Relaxed point defects in MgCd3Te4 (P-43m)

Each is one defect in a periodic cell, named by the atoms that it adds and removes. Nearby atoms may have rearranged, and its site needn't be the most stable one. Unless it was free, the lattice is the bulk crystal's, which may come from another functional.

One Cd vacancy (Cd23Mg8Te32, net moment 1.5 μB), relaxed in r2SCAN+rVV10:
63
Lattice="12.9921 0 0 0 12.9921 0 12.9921 12.9921 12.9921" pbc="T T T"
Mg 6.491 0.02 0.02
Mg 6.501 6.476 0.02
Cd 3.246 9.739 0.013
Cd 9.746 9.749 0.013
Mg 13.042 0.059 0.059
Cd 3.159 3.193 0.083
Cd 9.833 3.303 0.083
Mg 12.943 6.437 0.059
Te 8.129 1.614 1.614
Te 4.864 4.882 1.614
Te 8.127 8.084 1.626
Te 14.596 8.09 1.608
Te 4.865 11.405 1.626
Te 11.389 11.398 1.608
Te 14.43 1.762 1.762
Te 11.554 4.734 1.762
Cd 6.496 3.248 3.248
Cd 9.833 6.413 3.193
Cd 6.496 9.744 3.248
Cd 12.992 9.744 3.248
Cd 16.151 13.076 3.193
Cd 16.151 6.413 3.303
Cd 9.833 13.076 3.303
Te 14.43 4.734 4.734
Te 11.554 14.754 4.734
Te 8.129 4.882 4.882
Te 11.389 8.09 4.888
Te 17.857 8.084 4.87
Te 8.127 11.405 4.87
Te 14.596 11.398 4.888
Te 17.856 14.606 4.882
Mg 13.042 6.437 6.437
Mg 12.943 13.051 6.437
Cd 9.833 16.185 6.413
Cd 16.151 16.295 6.413
Mg 6.491 6.476 6.476
Cd 9.746 9.739 6.483
Cd 16.238 9.749 6.483
Mg 6.501 13.012 6.476
Te 14.604 8.095 8.095
Te 21.087 8.097 8.097
Te 11.381 11.393 8.095
Te 17.89 11.391 8.097
Te 8.127 14.618 8.084
Te 14.596 14.6 8.09
Te 11.389 17.88 8.09
Te 17.857 17.862 8.084
Cd 12.992 9.744 9.744
Cd 19.488 9.744 9.744
Cd 16.238 13.005 9.739
Cd 22.738 13.005 9.749
Cd 12.992 16.24 9.744
Cd 19.488 16.24 9.744
Cd 9.746 19.475 9.739
Cd 16.238 19.475 9.749
Te 14.604 11.393 11.393
Te 21.087 11.391 11.391
Te 17.857 14.618 11.405
Te 24.381 14.6 11.398
Te 14.596 17.88 11.398
Te 21.119 17.862 11.405
Te 17.89 21.089 11.391
Te 24.373 21.087 11.393
